Relaxed structures: I4/mmm La2BiO2(103) on Fm-3m SnTe(110)

3 cells of La2BiO2(103) on 4 of SnTe(110), with [33-1] along [1-1-1]; the film is strained by +4.1% and −3.9% in the plane and −0.1% along its normal. The learned potential PET-MAD placed the film on the substrate, for up to three pairs of terminations. DFT then relaxed up to 6 Å on each side of the interface, with the rest of the substrate held and the rest of the film rigid, and the same atoms of each slab alone.

The interface (12 Bi, 24 La, 24 O, 40 Sn and 40 Te atoms), relaxed in r2SCAN+rVV10:
140
Lattice="8.9622 6.3372 0 -8.9622 6.3372 0 0 0 48" pbc="T T F"
Te -6.725 6.263 7.369
Te -2.244 6.263 7.369
Te 2.237 6.263 7.369
Te 6.718 6.263 7.369
Sn -2.241 3.332 7.465
Sn 2.24 3.332 7.465
Sn -2.241 9.669 7.465
Sn 2.24 9.669 7.465
Sn -8.96 6.334 9.402
Sn -4.478 6.334 9.402
Sn 0.003 6.334 9.402
Sn 4.484 6.334 9.402
Te -0.003 3.12 9.476
Te -4.484 9.457 9.476
Te -0.003 9.457 9.476
Te 4.478 9.457 9.476
Sn -2.24 3.169 11.854
Sn 2.24 3.169 11.854
Te -6.722 6.337 11.854
Te -2.24 6.337 11.854
Te 2.24 6.337 11.854
Te 6.722 6.337 11.854
Sn -2.24 9.506 11.854
Sn 2.24 9.506 11.854
Sn 0 0 14.094
Te -4.481 3.169 14.094
Te 0 3.169 14.094
Te 4.481 3.169 14.094
Sn -4.481 6.337 14.094
Sn 0 6.337 14.094
Sn 4.481 6.337 14.094
Te 0 9.506 14.094
Sn -2.24 3.169 16.335
Sn 2.24 3.169 16.335
Te -6.722 6.337 16.335
Te -2.24 6.337 16.335
Te 2.24 6.337 16.335
Te 6.722 6.337 16.335
Sn -2.24 9.506 16.335
Sn 2.24 9.506 16.335
Sn 0 0 18.575
Te -4.481 3.169 18.575
Te 0 3.169 18.575
Te 4.481 3.169 18.575
Sn -4.481 6.337 18.575
Sn 0 6.337 18.575
Sn 4.481 6.337 18.575
Te 0 9.506 18.575
Sn -2.24 3.169 20.816
Sn 2.24 3.169 20.816
Te -6.722 6.337 20.816
Te -2.24 6.337 20.816
Te 2.24 6.337 20.816
Te 6.722 6.337 20.816
Sn -2.24 9.506 20.816
Sn 2.24 9.506 20.816
Sn -0.099 0.085 23.003
Te -4.457 3.172 22.98
Te -0.034 3.171 23.009
Sn -0.152 6.416 22.986
Sn 4.567 6.469 23.006
Te -4.473 9.509 22.976
Te 0.039 9.52 23.011
Sn -4.485 6.443 23.091
Sn 2.206 3.203 25.187
Te -2.239 6.373 25.289
Te 2.202 6.386 25.292
Te 6.682 6.385 25.302
Sn -2.15 9.582 25.333
Sn -2.325 3.235 25.44
Te -6.7 6.4 25.411
Sn 2.229 9.654 25.39
Te 4.451 3.232 27.299
Sn 4.298 6.379 27.286
Sn 0.079 6.553 27.338
Te 0.048 3.313 27.365
Te 0.044 9.573 27.377
Te 4.498 9.432 27.625
Sn -4.893 6.676 27.65
Sn -0.021 0.486 27.976
O 7.522 7.094 29.723
O -1.626 5.003 30.013
Bi 2.188 5.866 29.965
O -1.72 9.149 30.06
Bi -6.819 6.968 30.292
La -3.871 4.908 30.5
La 5.277 7.14 30.521
La -3.926 9.196 30.519
La -0.717 2.992 30.564
Bi 2.123 8.9 30.567
La -0.767 11.116 30.571
La -0.891 7.091 30.664
O 5.965 4.986 31.23
O -2.898 2.857 31.299
O -3.167 7.065 31.264
O -4.327 4.938 32.839
O -4.373 9.207 32.824
O 4.71 7.073 32.851
La 2.374 2.837 33.589
La -3.406 2.851 33.608
La -6.565 4.936 33.561
La 5.542 4.968 33.574
La -3.468 7.065 33.573
La 2.448 7.074 33.575
Bi -0.573 0.722 33.703
Bi -0.559 4.988 33.713
Bi -0.579 9.173 33.725
O 3.299 4.95 34.285
O -5.69 7.07 34.284
O 3.318 9.181 34.322
O 2.028 2.845 35.896
O -6.934 4.958 35.896
O 2.028 7.07 35.896
La -0.162 2.844 36.64
La 2.942 4.956 36.615
La -6.02 7.069 36.615
La -0.162 7.069 36.64
La 2.942 9.181 36.615
La -0.162 11.294 36.64
Bi -3.183 4.949 36.91
Bi 5.779 7.062 36.91
Bi -3.183 9.174 36.91
O 0.701 0.73 37.404
O 0.701 4.955 37.404
O 0.701 9.18 37.404
O -0.306 2.843 39.062
O -0.306 7.068 39.062
O -0.306 11.293 39.062
Bi 3.678 2.844 39.417
Bi -5.284 4.957 39.417
Bi 3.678 7.069 39.417
La 0.568 0.73 39.669
La 0.568 4.955 39.669
La 0.568 9.179 39.669
La -2.464 2.846 39.94
La 6.498 4.959 39.94
La -2.464 7.071 39.94
O -1.56 4.952 40.552
O 7.402 7.064 40.552
O -1.56 9.177 40.552

The strained slab of I4/mmm La2BiO2(103) alone (12 Bi, 24 La and 24 O atoms), relaxed in r2SCAN+rVV10:
60
Lattice="8.9622 6.3372 0 -8.9622 6.3372 0 0 0 24" pbc="T T F"
O -1.732 5.07 6.615
O 7.231 7.146 6.616
O -1.584 9.275 6.648
La -0.892 2.939 7.226
Bi 2.157 4.523 7.178
Bi -6.805 7.686 7.18
La -0.775 7.144 7.278
La -0.775 11.41 7.278
La -3.898 5.092 7.391
La 5.065 7.125 7.391
La -3.757 9.277 7.437
Bi 2.038 9.278 7.579
O -3.074 2.939 8.023
O 6.022 5.066 8.091
O -2.939 7.15 8.092
O -4.219 5.073 9.666
O 4.743 7.143 9.665
O -4.153 9.277 9.727
La -3.355 2.939 10.389
La 2.515 2.941 10.406
La -6.475 5.059 10.415
La 2.487 7.161 10.416
Bi -0.483 0.85 10.493
Bi -0.482 5.027 10.49
La 5.65 5.056 10.453
La -3.311 7.16 10.454
Bi -0.438 9.276 10.47
O 3.426 5.057 11.156
O -5.536 7.16 11.156
O 3.426 9.277 11.174
O 2.121 2.942 12.74
O -6.841 5.054 12.74
O 2.121 7.167 12.74
La -0.069 2.941 13.484
La 3.035 5.053 13.459
La -5.927 7.165 13.459
La -0.069 7.165 13.484
La 3.035 9.277 13.459
La -0.069 11.39 13.484
Bi -3.09 5.046 13.754
Bi 5.872 7.158 13.754
Bi -3.09 9.271 13.754
O 0.794 0.827 14.248
O 0.794 5.051 14.248
O 0.794 9.276 14.248
O -0.213 2.939 15.905
O -0.213 7.164 15.905
O -0.213 11.389 15.905
Bi 3.77 2.941 16.261
Bi -5.192 5.053 16.261
Bi 3.77 7.165 16.261
La 0.661 0.826 16.513
La 0.661 5.051 16.513
La 0.661 9.276 16.513
La -2.371 2.943 16.784
La 6.591 5.055 16.784
La -2.371 7.168 16.784
O -1.467 5.048 17.396
O 7.495 7.161 17.396
O -1.467 9.273 17.396
